Relaxed crystal structures

V3BN (Cmcm), relaxed in r2SCAN:
{"group": "Cmcm", "cell": {"a": 2.948, "b": 9.29, "c": 7.155}, "sites": [["B", "4c", 0, 0.2613, 0.25], ["V", "4c", 0, 0.9262, 0.25], ["V", "8f", 0, 0.3582, 0.5625], ["N", "4a", 0, 0, 0]]}

Mg3BN (P-3m1), relaxed in PBEsol:
{"group": "P-3m1", "cell": {"a": 3.142, "c": 16.288}, "sites": [["B", "2d", "1/3", "2/3", 0.0002], ["Mg", "2c", 0, 0, 0.116], ["N", "2d", "1/3", "2/3", 0.1893], ["Mg", "2d", "2/3", "1/3", 0.2461], ["Mg", "2d", "1/3", "2/3", 0.4179]]}

Be3BN (R-3m), relaxed in PBEsol:
{"group": "R-3m", "cell": {"a": 2.822, "c": 32.724}, "sites": [["B", "6c", 0, 0, 0.3342], ["Be", "6c", 0, 0, 0.0387], ["Be", "6c", 0, 0, 0.4303], ["Be", "6c", 0, 0, 0.1451], ["N", "6c", 0, 0, 0.7983]]}

Cr3BN (Cmcm), relaxed in r2SCAN:
{"group": "Cmcm", "cell": {"a": 2.843, "b": 9.344, "c": 7.05}, "sites": [["B", "4c", 0, 0.2571, 0.25], ["Cr", "4c", 0, 0.9206, 0.25], ["Cr", "8f", 0, 0.356, 0.5617], ["N", "4a", 0, 0, 0]]}

V3BeN (Cmcm), relaxed in r2SCAN:
{"group": "Cmcm", "cell": {"a": 2.904, "b": 9.607, "c": 7.478}, "sites": [["Be", "4c", 0, 0.2577, 0.25], ["V", "4c", 0, 0.9421, 0.25], ["V", "8f", 0, 0.3619, 0.5523], ["N", "4a", 0, 0, 0]]}

Cr3BeN (Cmcm), relaxed in r2SCAN:
{"group": "Cmcm", "cell": {"a": 2.826, "b": 9.461, "c": 7.633}, "sites": [["Be", "4c", 0, 0.2518, 0.25], ["Cr", "4c", 0, 0.9493, 0.25], ["Cr", "8f", 0, 0.3622, 0.5458], ["N", "4a", 0, 0, 0]]}

Ti3BN (Cmcm), relaxed in r2SCAN:
{"group": "Cmcm", "cell": {"a": 3.072, "b": 9.848, "c": 7.635}, "sites": [["B", "4c", 0, 0.2583, 0.25], ["Ti", "4c", 0, 0.9261, 0.25], ["Ti", "8f", 0, 0.3641, 0.5637], ["N", "4a", 0, 0, 0]]}

V3BN (Cmcm), relaxed in r2SCAN:
{"group": "Cmcm", "cell": {"a": 2.985, "b": 22.405, "c": 2.96}, "sites": [["B", "4c", 0, 0.4772, 0.25], ["V", "4c", 0, 0.052, 0.25], ["V", "4c", 0, 0.365, 0.25], ["V", "4c", 0, 0.2215, 0.25], ["N", "4c", 0, 0.1368, 0.25]]}

V3BN (P-3m1), relaxed in r2SCAN:
{"group": "P-3m1", "cell": {"a": 2.886, "c": 14.014}, "sites": [["B", "2d", "1/3", "2/3", -0.0017], ["V", "2c", 0, 0, 0.1058], ["V", "2d", "1/3", "2/3", 0.2653], ["N", "2c", 0, 0, 0.3442], ["V", "2d", "2/3", "1/3", 0.422]]}

V3BN (Pnma), relaxed in r2SCAN:
{"group": "Pnma", "cell": {"a": 5.61, "b": 3, "c": 11.526}, "sites": [["V", "4c", 0.0014, 0.25, 0.3936], ["V", "4c", 0.1649, 0.25, 0.7827], ["V", "4c", 0.8636, 0.25, 0.9434], ["B", "4c", 0.1276, 0.25, 0.2048], ["N", "4c", 0.2535, 0.25, 0.9533]]}

V3BN (Pnma), relaxed in r2SCAN:
{"group": "Pnma", "cell": {"a": 5.535, "b": 7.226, "c": 4.918}, "sites": [["V", "4c", 0.0273, 0.25, 0.8564], ["V", "8d", 0.1788, 0.0617, 0.3394], ["B", "4c", 0.8842, 0.25, 0.4547], ["N", "4a", 0, 0, 0]]}
